Relaxed point defects in As9Cd10LaCa11Se9 (Cm)

Each is one defect in a periodic cell, named by the atoms that it adds and removes. Nearby atoms may have rearranged, and its site needn't be the most stable one. Unless it was free, the lattice is the bulk crystal's, which may come from another functional.

One Se vacancy (As27Ca33Cd30La3Se26), relaxed in r2SCAN+rVV10:
119
Lattice="0 12.9513 0 -11.2202 -6.4756 -0.0004 -2.4932 -12.9513 20.997" pbc="T T T"
As -7.501 -4.292 -0.001
As -3.76 2.189 0.002
As -7.501 4.292 -0.001
As -0.017 4.288 0
As -0.017 8.663 0
As -3.76 10.762 0.002
Cd -9.971 0 1.042
Cd -2.493 0 1.044
Cd -6.23 6.476 1.04
Cd -11.037 -6.476 2.671
Cd -7.577 -4.173 2.684
Cd -11.319 -2.302 2.684
Cd -3.838 -2.302 2.686
Cd -7.296 0 2.673
Cd -11.319 2.302 2.684
Cd -3.838 2.302 2.686
Cd -7.577 4.173 2.684
Cd -3.554 6.476 2.665
As -9.946 0 3.708
As -2.467 0 3.711
As -6.204 6.476 3.706
As -9.99 -4.299 3.793
As -6.251 -2.176 3.796
As -6.251 2.176 3.796
As -9.99 4.299 3.793
As -2.511 4.301 3.794
As -2.511 8.651 3.794
La -8.728 -6.476 5.353
La -4.99 0 5.358
La -1.25 6.476 5.355
Ca -4.981 -4.311 5.453
Ca -8.721 -2.166 5.454
Ca -1.24 -2.167 5.453
Ca -8.721 2.166 5.454
Ca -1.24 2.167 5.453
Ca -4.981 4.311 5.453
Se -11.231 -6.476 7.187
Se -7.468 -4.325 7.191
Se -11.208 -2.152 7.191
Se -3.729 -2.155 7.191
Se -7.494 0 7.188
Se -11.208 2.152 7.191
Se -3.729 2.155 7.191
Se -7.468 4.325 7.191
Se -3.755 6.476 7.188
Ca -9.971 -8.634 8.86
Ca -6.229 -6.476 8.873
Ca -9.971 -4.317 8.86
Ca -2.494 -4.317 8.86
Ca -6.232 -2.161 8.86
Ca -9.969 0 8.868
Ca -2.489 0 8.865
Ca -6.232 2.161 8.86
Ca -2.494 4.317 8.86
Se -8.721 -10.786 10.513
Se -12.464 -8.636 10.507
Se -4.988 -8.629 10.525
Se -8.719 -6.476 10.528
Se -1.252 -6.476 10.513
Se -12.464 -4.315 10.507
Se -4.988 -4.322 10.525
Se -8.721 -2.165 10.513
Se -4.987 0 10.508
Ca -11.22 -10.792 12.187
Ca -7.482 -8.638 12.199
Ca -11.221 -6.476 12.189
Ca -3.732 -6.476 12.196
Ca -7.482 -4.313 12.199
Ca -11.22 -2.159 12.187
Ca -3.739 -2.157 12.189
Ca -7.477 0 12.188
Ca -3.739 2.157 12.189
Se -9.975 -12.951 13.83
Se -6.231 -10.796 13.833
Se -9.976 -8.633 13.833
Se -2.491 -8.634 13.833
Se -9.976 -4.318 13.833
Se -2.491 -4.317 13.833
Se -6.231 -2.155 13.833
Se -2.496 0 13.835
Ca -12.464 -12.951 15.507
Ca -8.728 -10.794 15.506
Ca -12.468 -8.635 15.511
Ca -4.983 -8.642 15.502
Ca -8.736 -6.476 15.501
Ca -12.468 -4.316 15.511
Ca -4.983 -4.309 15.502
Ca -8.728 -2.157 15.506
Ca -4.987 0 15.512
As -11.217 -15.12 17.222
As -7.492 -12.951 17.215
As -11.217 -10.782 17.222
As -3.739 -10.78 17.222
As -7.472 -8.637 17.194
As -11.228 -6.476 17.213
As -3.759 -6.476 17.189
As -7.472 -4.314 17.194
As -3.739 -2.172 17.222
Cd -9.986 -12.951 18.145
Cd -6.235 -10.798 18.147
Cd -9.961 -8.622 18.144
Cd -2.493 -8.614 18.147
Cd -6.245 -6.476 18.136
Cd -9.961 -4.33 18.144
Cd -2.493 -4.337 18.147
Cd -6.235 -2.153 18.147
Cd -2.506 0 18.14
Cd -11.224 -15.105 20.142
Cd -7.47 -12.951 20.138
Cd -11.224 -10.798 20.142
Cd -3.748 -10.798 20.142
Cd -7.488 -8.63 20.134
Cd -11.217 -6.476 20.134
Cd -3.73 -6.476 20.135
Cd -7.488 -4.321 20.134
Cd -3.748 -2.154 20.142
As -9.937 -12.951 20.993
As -13.682 -6.476 20.992
As -6.199 -6.476 20.981
